Tetragonal Mo6SnGe from first principles

This crystal was built from Fe6AlSi (P4/mmm; itself a constructed crystal) by replacing Fe by Mo, then replacing Al by Sn, then replacing Si by Ge.

The geometry is from r2SCAN (our DFT code, 500 eV cutoff) under symmetry constraints. Values from the hybrid HSE06 (our DFT code), PBEsol (our DFT code) and the machine-learned potential PET-MAD-S 1.6 follow a separate relaxation.

Computing times, on virtual CPUs of a shared AMD EPYC server
Method | k-points | One run
r2SCAN (our DFT code) | 8×8×5 | 39 s on 1 CPU
PBEsol (our DFT code) | 8×8×5 | 40 s on 1 CPU
rMS-RPBEl (VASP) | 8×8×5 | not given
r2SCAN+rVV10+SOC (our DFT code) | 8×8×5 | 55 s on 2 CPUs
HSE06 (our DFT code) | 7×7×4 | 50 s on 4 CPUs
PET-MAD-S 1.6 | n/a | under 1 s on 1 CPU
One run is the wall time to compute the 8-atom cell from scratch, at fixed geometry with those k-points, plus any analysis of its bands, orbitals and charges, which differs between methods.

HSE06 tends to make a metal's bands too wide and its moments too large, so a GGA is often nearer to measurement. The density of states is a broadened average over interpolated bands, and can be 20% or more from the value at the Fermi level itself.

data_Mo6SnGe
_symmetry_space_group_name_H-M 'P4/mmm'
_symmetry_Int_Tables_number 123
_cell_length_a 4.367
_cell_length_b 4.367
_cell_length_c 6.687
_cell_angle_alpha 90
_cell_angle_beta 90
_cell_angle_gamma 90
loop_
_atom_site_label
_atom_site_fract_x
_atom_site_fract_y
_atom_site_fract_z
Sn1 0.5 0.5 0
Ge1 0.5 0.5 0.5
Mo1 0 0 0
Mo2 0 0 0.5
Mo3 0 0.5 0.2636

Property | r2SCAN | HSE06 | PBEsol | PET-MAD-S 1.6
Formation energy (eV/atom) | 0.204 | 0.217 | 0.162 | 0.197
Volume per atom (Å³) | 15.94 | 15.72 | 15.65 | 15.92
Bulk modulus (GPa) | 230 | 242 | 236 | 197
Density of states at E_F (states/eV per atom) | 0.86 | 0.67 | 0.96 | n/a
Shear modulus (GPa) | 53 | n/a | n/a | 64
Debye temperature from elasticity (K) | 307 | n/a | n/a | 338
Highest phonon at Γ (cm⁻¹) | n/a | n/a | 245 | 242

It has no band gap in r2SCAN, and the states at the Fermi level are mainly Mo d. It has none in HSE06 either.

At 0 K, PBEsol finds it unstable, with imaginary vibration at the zone centre (down to 62i cm⁻¹). In r2SCAN it is unstable against its elements.